Relaxed structures from a DFT study of interstitial F at the Lomer edge dislocation in Si (Fd-3m)

They can include metastable forms and reference structures, such as a clean host or a free molecule. Learned potentials proposed many of the starting structures, and made any amorphous part.

The defect in the dipole's cell (FSi560, net moment 0.9 μB), relaxed in r2SCAN:
561
Lattice="19.118 -19.3038 -1.9265 19.1181 19.3038 1.9234 0 0 15.3992" pbc="T T T"
Si 29.371 -4.634 -0.055
Si 19.203 -17.248 -0.002
Si 21.22 -15.866 -0.002
Si 17.393 -15.842 -0.002
Si 15.893 -11.684 -0.001
Si 19.63 -11.741 -0.002
Si 23.472 -11.733 -0.003
Si 12.127 -11.557 -0.001
Si 25.454 -10.37 -0.004
Si 10.195 -10.292 -0.001
Si 14.051 -10.295 -0.001
Si 17.783 -10.322 -0.002
Si 21.554 -10.347 -0.003
Si 8.279 -6.473 -0.001
Si 12.12 -6.472 -0.001
Si 15.83 -6.31 -0.002
Si 19.532 -6.196 -0.003
Si 23.394 -6.172 -0.006
Si 31.329 -6.077 -0.017
Si 27.357 -6.041 0.005
Si 10.199 -5.238 -0.001
Si 6.497 -5.023 -0.001
Si 13.902 -5.022 -0.001
Si 17.581 -4.815 -0.003
Si 21.395 -4.806 -0.004
Si 25.287 -4.747 -0.021
Si 33.372 -4.75 -0.012
Si 9.008 -1.245 -0.001
Si 11.388 -1.244 0
Si 5.419 -0.765 -0.001
Si 14.971 -0.763 -0.002
Si 1.551 -0.709 -0.002
Si 18.825 -0.704 -0.004
Si 22.673 -0.655 -0.016
Si 35.919 -0.666 -0.007
Si 31.982 -0.544 -0.017
Si 18.861 -18.591 1.924
Si 17.58 -14.486 1.923
Si 21.398 -14.496 1.923
Si 19.533 -13.108 1.923
Si 23.4 -13.136 1.922
Si 15.823 -12.998 1.923
Si 10.197 -9.012 1.924
Si 14.052 -9.01 1.924
Si 17.785 -8.985 1.923
Si 21.554 -8.957 1.922
Si 25.451 -8.938 1.922
Si 29.319 -8.936 1.922
Si 8.266 -7.747 1.925
Si 12.129 -7.747 1.924
Si 15.896 -7.623 1.924
Si 19.63 -7.563 1.922
Si 23.474 -7.57 1.922
Si 27.384 -7.494 1.922
Si 10.199 -3.993 1.924
Si 6.592 -3.723 1.924
Si 13.807 -3.721 1.924
Si 17.38 -3.461 1.923
Si 21.177 -3.441 1.922
Si 25.038 -3.392 1.921
Si 29.729 -3.353 1.922
Si 33.569 -3.374 1.922
Si 8.512 -2.478 1.924
Si 11.886 -2.477 1.925
F 28.333 -2.201 1.923
Si 4.999 -2.098 1.925
Si 15.399 -2.093 1.923
Si 19.176 -2.041 1.924
Si 22.985 -1.991 1.923
Si 35.627 -2.021 1.922
Si 31.724 -1.909 1.922
Si 26.541 -1.624 1.922
Si 7.944 1.896 1.924
Si 12.448 1.896 1.924
Si 3.943 2.022 1.924
Si 16.439 2.025 1.924
Si 20.285 2.059 1.924
Si 24.056 2.137 1.923
Si 34.523 2.102 1.922
Si 27.603 2.496 1.922
Si 30.987 2.467 1.923
Si 10.196 3.112 1.924
Si 6.049 3.343 1.924
Si 14.339 3.348 1.925
Si 18.276 3.445 1.925
Si 22.077 3.489 1.924
Si 25.679 3.735 1.923
Si 32.914 3.713 1.922
Si 29.307 3.994 1.922
Si 8.26 7.483 1.923
Si 12.132 7.482 1.923
Si 16.037 7.569 1.924
Si 19.873 7.57 1.924
Si 23.61 7.626 1.923
Si 27.38 7.748 1.923
Si 10.199 8.924 1.922
Si 14.061 8.929 1.922
Si 17.952 8.96 1.924
Si 21.721 8.987 1.923
Si 25.456 9.01 1.923
Si 23.689 12.992 1.922
Si 16.136 13.125 1.919
Si 19.99 13.106 1.922
Si 18.13 14.496 1.922
Si 21.939 14.487 1.923
Si 19.204 -17.248 3.849
Si 21.221 -15.866 3.848
Si 17.394 -15.842 3.848
Si 15.893 -11.684 3.848
Si 19.63 -11.741 3.847
Si 23.472 -11.733 3.847
Si 12.127 -11.558 3.849
Si 25.454 -10.37 3.848
Si 10.195 -10.293 3.849
Si 14.051 -10.295 3.848
Si 17.783 -10.322 3.848
Si 21.554 -10.347 3.847
Si 8.28 -6.473 3.85
Si 12.12 -6.472 3.849
Si 15.83 -6.31 3.849
Si 19.532 -6.196 3.847
Si 23.394 -6.172 3.849
Si 27.357 -6.041 3.839
Si 10.199 -5.238 3.849
Si 6.497 -5.023 3.85
Si 13.902 -5.022 3.849
Si 17.581 -4.815 3.848
Si 21.395 -4.806 3.849
Si 9.008 -1.245 3.849
Si 11.388 -1.244 3.85
Si 14.971 -0.763 3.849
Si 7.552 0.545 3.849
Si 12.842 0.547 3.85
Si 3.612 0.669 3.85
Si 16.774 0.674 3.85
Si 34.111 0.768 3.848
Si 30.49 1.223 3.841
Si 28.1 1.257 3.838
Si 10.195 4.572 3.849
Si 6.174 4.741 3.849
Si 33.012 5.018 3.846
Si 29.309 5.239 3.848
Si 8.236 6.036 3.849
Si 12.156 6.036 3.85
Si 23.67 6.316 3.85
Si 27.388 6.473 3.848
Si 31.232 6.471 3.847
Si 17.961 10.347 3.85
Si 21.727 10.321 3.849
Si 25.46 10.294 3.848
Si 14.071 10.357 3.849
Si 16.046 11.731 3.85
Si 19.884 11.742 3.849
Si 23.617 11.681 3.848
Si 12.146 11.801 3.849
Si 22.136 15.842 3.849
Si 18.332 15.86 3.849
Si 20.333 17.251 3.848
Si 31.329 -6.077 3.863
Si 25.287 -4.747 3.864
Si 33.372 -4.75 3.857
Si 29.371 -4.634 3.899
Si 5.419 -0.765 3.85
Si 1.551 -0.709 3.851
Si 18.825 -0.704 3.851
Si 22.673 -0.654 3.861
Si 35.919 -0.666 3.85
Si 31.982 -0.544 3.861
Si 26.525 -0.435 3.935
Si 20.628 0.72 3.852
Si 24.428 0.836 3.876
Si 14.213 4.742 3.85
Si 18.1 4.812 3.85
Si 21.906 4.835 3.853
Si 25.598 5.031 3.851
Si 16.105 6.169 3.85
Si 19.959 6.207 3.851
Si 18.855 -18.592 5.774
Si 17.581 -14.486 5.773
Si 21.398 -14.495 5.773
Si 19.534 -13.108 5.772
Si 23.4 -13.135 5.772
Si 15.823 -12.998 5.772
Si 10.198 -9.012 5.774
Si 14.052 -9.011 5.774
Si 17.784 -8.986 5.773
Si 21.553 -8.957 5.772
Si 25.452 -8.934 5.771
Si 29.316 -8.93 5.773
Si 8.266 -7.747 5.775
Si 12.129 -7.747 5.774
Si 15.896 -7.623 5.774
Si 19.629 -7.563 5.773
Si 23.471 -7.571 5.775
Si 27.381 -7.481 5.774
Si 10.199 -3.992 5.774
Si 6.589 -3.722 5.775
Si 13.81 -3.72 5.774
Si 17.39 -3.459 5.773
Si 21.205 -3.438 5.774
Si 25.14 -3.342 5.778
Si 33.478 -3.344 5.777
Si 29.321 -3.095 5.77
Si 8.51 -2.478 5.774
Si 11.887 -2.477 5.775
Si 4.993 -2.098 5.775
Si 15.404 -2.094 5.773
Si 19.193 -2.045 5.774
Si 23.037 -2.013 5.776
Si 35.581 -2.019 5.774
Si 27.025 -1.89 5.772
Si 31.583 -1.898 5.778
Si 7.944 1.896 5.774
Si 12.448 1.896 5.775
Si 3.943 2.022 5.775
Si 16.44 2.024 5.776
Si 20.287 2.059 5.779
Si 24.056 2.14 5.806
Si 34.525 2.101 5.774
Si 27.614 2.483 5.773
Si 30.993 2.465 5.766
Si 10.197 3.112 5.775
Si 6.049 3.343 5.774
Si 14.34 3.347 5.776
Si 18.276 3.445 5.776
Si 22.078 3.489 5.785
Si 25.689 3.727 5.775
Si 32.916 3.714 5.768
Si 29.31 3.99 5.77
Si 8.26 7.483 5.774
Si 12.132 7.482 5.775
Si 16.037 7.569 5.776
Si 19.873 7.57 5.777
Si 23.61 7.627 5.775
Si 27.381 7.747 5.773
Si 10.199 8.924 5.776
Si 14.061 8.929 5.777
Si 17.952 8.96 5.776
Si 21.721 8.987 5.774
Si 25.457 9.01 5.774
Si 23.689 12.993 5.774
Si 16.135 13.126 5.779
Si 19.99 13.106 5.775
Si 18.13 14.496 5.776
Si 21.939 14.488 5.774
Si 19.203 -17.248 7.698
Si 21.22 -15.866 7.697
Si 17.393 -15.843 7.697
Si 15.892 -11.686 7.698
Si 19.63 -11.741 7.697
Si 23.473 -11.732 7.697
Si 12.127 -11.559 7.699
Si 25.454 -10.367 7.697
Si 10.197 -10.292 7.699
Si 14.051 -10.296 7.698
Si 17.782 -10.323 7.698
Si 21.554 -10.347 7.697
Si 8.278 -6.472 7.699
Si 12.119 -6.472 7.699
Si 15.829 -6.31 7.699
Si 19.53 -6.196 7.697
Si 23.393 -6.167 7.697
Si 27.347 -6.03 7.696
Si 31.277 -6.031 7.697
Si 10.198 -5.238 7.699
Si 6.495 -5.023 7.699
Si 13.902 -5.022 7.699
Si 17.581 -4.816 7.698
Si 21.394 -4.808 7.698
Si 25.285 -4.743 7.699
Si 33.342 -4.742 7.7
Si 29.31 -4.569 7.696
Si 9.008 -1.245 7.699
Si 11.389 -1.244 7.7
Si 5.417 -0.765 7.7
Si 14.976 -0.763 7.698
Si 1.547 -0.709 7.7
Si 18.838 -0.705 7.699
Si 22.703 -0.661 7.701
Si 35.91 -0.666 7.698
Si 26.646 -0.536 7.7
Si 31.965 -0.542 7.701
Si 7.551 0.545 7.699
Si 12.845 0.546 7.699
Si 3.61 0.669 7.7
Si 16.782 0.671 7.699
Si 20.647 0.713 7.7
Si 24.509 0.772 7.701
Si 34.101 0.766 7.697
Si 28.114 1.243 7.695
Si 30.497 1.239 7.697
Si 10.195 4.572 7.7
Si 6.174 4.741 7.699
Si 14.214 4.742 7.701
Si 18.101 4.812 7.701
Si 21.908 4.835 7.709
Si 25.604 5.028 7.7
Si 33.013 5.017 7.694
Si 29.312 5.235 7.697
Si 8.236 6.036 7.7
Si 12.156 6.036 7.701
Si 16.105 6.169 7.702
Si 19.96 6.207 7.704
Si 23.674 6.313 7.699
Si 27.391 6.472 7.698
Si 31.232 6.469 7.697
Si 17.96 10.348 7.702
Si 21.728 10.321 7.7
Si 25.461 10.294 7.699
Si 14.07 10.356 7.706
Si 16.045 11.73 7.705
Si 19.884 11.741 7.701
Si 23.617 11.681 7.699
Si 12.148 11.799 7.717
Si 22.126 15.844 7.699
Si 18.302 15.867 7.7
Si 20.317 17.252 7.699
Si 18.855 -18.592 9.622
Si 17.581 -14.486 9.622
Si 21.399 -14.495 9.622
Si 19.533 -13.108 9.622
Si 23.401 -13.134 9.622
Si 15.824 -12.998 9.625
Si 10.197 -9.012 9.624
Si 14.052 -9.011 9.623
Si 17.784 -8.986 9.623
Si 21.553 -8.956 9.622
Si 25.451 -8.932 9.621
Si 29.312 -8.925 9.622
Si 8.265 -7.747 9.624
Si 12.129 -7.747 9.624
Si 15.895 -7.623 9.623
Si 19.628 -7.564 9.622
Si 23.47 -7.569 9.621
Si 27.378 -7.479 9.622
Si 10.199 -3.992 9.624
Si 6.588 -3.722 9.624
Si 13.811 -3.72 9.624
Si 17.392 -3.459 9.622
Si 21.211 -3.438 9.622
Si 25.153 -3.343 9.621
Si 33.467 -3.341 9.622
Si 29.31 -3.104 9.621
Si 8.51 -2.477 9.624
Si 11.887 -2.477 9.624
Si 4.992 -2.098 9.624
Si 15.406 -2.095 9.623
Si 19.197 -2.047 9.623
Si 23.048 -2.016 9.622
Si 35.575 -2.02 9.622
Si 27.045 -1.892 9.622
Si 31.57 -1.897 9.622
Si 7.944 1.896 9.624
Si 12.45 1.896 9.624
Si 3.943 2.022 9.624
Si 16.444 2.023 9.624
Si 20.295 2.055 9.623
Si 24.088 2.105 9.623
Si 34.523 2.1 9.621
Si 27.615 2.477 9.621
Si 30.998 2.473 9.622
Si 10.197 3.111 9.624
Si 6.049 3.343 9.624
Si 14.342 3.346 9.625
Si 18.282 3.442 9.624
Si 22.099 3.468 9.624
Si 25.692 3.721 9.622
Si 32.92 3.718 9.622
Si 29.308 3.988 9.622
Si 8.259 7.485 9.624
Si 12.13 7.484 9.625
Si 16.036 7.569 9.627
Si 19.87 7.574 9.625
Si 23.613 7.626 9.623
Si 27.383 7.747 9.623
Si 10.196 8.927 9.625
Si 14.06 8.929 9.63
Si 17.95 8.962 9.626
Si 21.722 8.986 9.624
Si 25.459 9.01 9.623
Si 23.685 12.994 9.623
Si 16.116 13.137 9.625
Si 19.981 13.11 9.624
Si 18.117 14.498 9.624
Si 21.933 14.488 9.624
Si 19.204 -17.248 11.546
Si 21.221 -15.865 11.546
Si 17.394 -15.842 11.547
Si 15.893 -11.684 11.549
Si 19.63 -11.741 11.547
Si 23.473 -11.732 11.547
Si 12.126 -11.558 11.548
Si 25.454 -10.367 11.546
Si 10.195 -10.293 11.548
Si 14.05 -10.295 11.548
Si 17.783 -10.322 11.548
Si 21.554 -10.347 11.546
Si 8.278 -6.473 11.549
Si 12.119 -6.472 11.548
Si 15.829 -6.31 11.548
Si 19.53 -6.196 11.546
Si 23.393 -6.167 11.545
Si 27.347 -6.03 11.547
Si 31.277 -6.032 11.547
Si 10.198 -5.238 11.549
Si 6.495 -5.023 11.549
Si 13.902 -5.022 11.548
Si 17.581 -4.816 11.547
Si 21.395 -4.809 11.546
Si 25.285 -4.743 11.543
Si 33.342 -4.742 11.545
Si 29.31 -4.569 11.547
Si 9.008 -1.245 11.548
Si 11.389 -1.244 11.549
Si 5.417 -0.765 11.549
Si 14.976 -0.763 11.547
Si 1.546 -0.709 11.549
Si 18.838 -0.705 11.547
Si 22.703 -0.661 11.543
Si 35.91 -0.666 11.545
Si 26.646 -0.536 11.544
Si 31.965 -0.542 11.543
Si 7.551 0.545 11.549
Si 12.845 0.546 11.549
Si 3.61 0.669 11.549
Si 16.782 0.671 11.549
Si 20.647 0.713 11.547
Si 24.509 0.772 11.545
Si 34.101 0.766 11.545
Si 28.114 1.243 11.548
Si 30.497 1.239 11.548
Si 10.195 4.572 11.549
Si 6.174 4.742 11.548
Si 14.213 4.742 11.549
Si 18.102 4.81 11.548
Si 21.908 4.835 11.539
Si 25.605 5.027 11.545
Si 33.013 5.017 11.549
Si 29.312 5.234 11.547
Si 8.235 6.037 11.548
Si 12.155 6.036 11.549
Si 16.107 6.166 11.549
Si 19.961 6.206 11.545
Si 23.675 6.312 11.547
Si 27.391 6.471 11.547
Si 31.232 6.469 11.547
Si 21.725 10.322 11.547
Si 25.46 10.294 11.547
Si 14.057 10.371 11.549
Si 17.954 10.351 11.549
Si 16.037 11.735 11.549
Si 19.88 11.743 11.548
Si 23.616 11.681 11.547
Si 12.13 11.823 11.549
Si 22.123 15.844 11.548
Si 18.297 15.868 11.549
Si 20.314 17.251 11.548
Si 24.055 2.14 13.44
Si 18.86 -18.591 13.471
Si 17.58 -14.486 13.472
Si 21.398 -14.495 13.472
Si 19.533 -13.108 13.472
Si 23.4 -13.135 13.471
Si 15.823 -12.998 13.474
Si 10.197 -9.012 13.473
Si 14.052 -9.011 13.473
Si 17.784 -8.985 13.473
Si 21.553 -8.958 13.471
Si 25.452 -8.934 13.472
Si 29.316 -8.931 13.471
Si 8.265 -7.748 13.474
Si 12.129 -7.747 13.473
Si 15.896 -7.623 13.473
Si 19.629 -7.563 13.471
Si 23.471 -7.571 13.468
Si 27.381 -7.482 13.469
Si 10.199 -3.992 13.474
Si 6.589 -3.723 13.474
Si 13.81 -3.72 13.473
Si 17.39 -3.46 13.471
Si 21.205 -3.438 13.469
Si 25.14 -3.342 13.464
Si 33.478 -3.345 13.468
Si 29.321 -3.096 13.473
Si 8.51 -2.478 13.473
Si 11.887 -2.477 13.474
Si 4.993 -2.098 13.474
Si 15.404 -2.094 13.473
Si 19.193 -2.045 13.472
Si 23.037 -2.013 13.468
Si 35.581 -2.02 13.469
Si 27.025 -1.89 13.472
Si 31.583 -1.898 13.466
Si 7.944 1.896 13.473
Si 12.448 1.896 13.473
Si 3.943 2.022 13.473
Si 16.44 2.024 13.472
Si 20.287 2.058 13.468
Si 34.525 2.101 13.468
Si 27.614 2.482 13.47
Si 30.993 2.465 13.478
Si 10.196 3.112 13.473
Si 6.049 3.343 13.473
Si 14.339 3.347 13.474
Si 18.277 3.443 13.473
Si 22.078 3.489 13.462
Si 25.689 3.726 13.47
Si 32.916 3.714 13.475
Si 29.31 3.989 13.474
Si 8.259 7.485 13.473
Si 12.13 7.484 13.473
Si 16.036 7.569 13.471
Si 19.873 7.57 13.471
Si 23.61 7.627 13.47
Si 27.381 7.747 13.471
Si 10.196 8.927 13.471
Si 14.06 8.929 13.468
Si 17.951 8.959 13.471
Si 21.721 8.986 13.471
Si 25.457 9.01 13.472
Si 23.685 12.994 13.472
Si 16.116 13.137 13.473
Si 19.981 13.109 13.473
Si 18.117 14.497 13.472
Si 21.933 14.488 13.473
Si 26.524 -0.435 15.309
Si 7.552 0.545 15.398
Si 12.842 0.547 15.398
Si 3.612 0.669 15.398
Si 16.774 0.673 15.398
Si 20.629 0.719 15.395
Si 24.428 0.836 15.369
Si 34.111 0.769 15.394
Si 30.49 1.223 15.403
Si 28.1 1.256 15.405
Si 10.195 4.572 15.398
Si 6.174 4.741 15.398
Si 14.213 4.742 15.398
Si 18.1 4.812 15.398
Si 21.906 4.835 15.394
Si 25.598 5.031 15.393
Si 33.012 5.018 15.398
Si 29.31 5.239 15.396
Si 8.235 6.036 15.397
Si 12.156 6.036 15.397
Si 16.104 6.169 15.398
Si 19.959 6.207 15.397
Si 23.67 6.316 15.396
Si 27.388 6.473 15.397
Si 31.232 6.472 15.397
Si 17.961 10.346 15.396
Si 21.727 10.32 15.396
Si 25.46 10.293 15.397
Si 14.07 10.357 15.392
Si 16.046 11.729 15.393
Si 19.884 11.741 15.396
Si 23.617 11.681 15.397
Si 12.148 11.799 15.381
Si 22.126 15.844 15.397
Si 18.302 15.867 15.397
Si 20.317 17.251 15.397
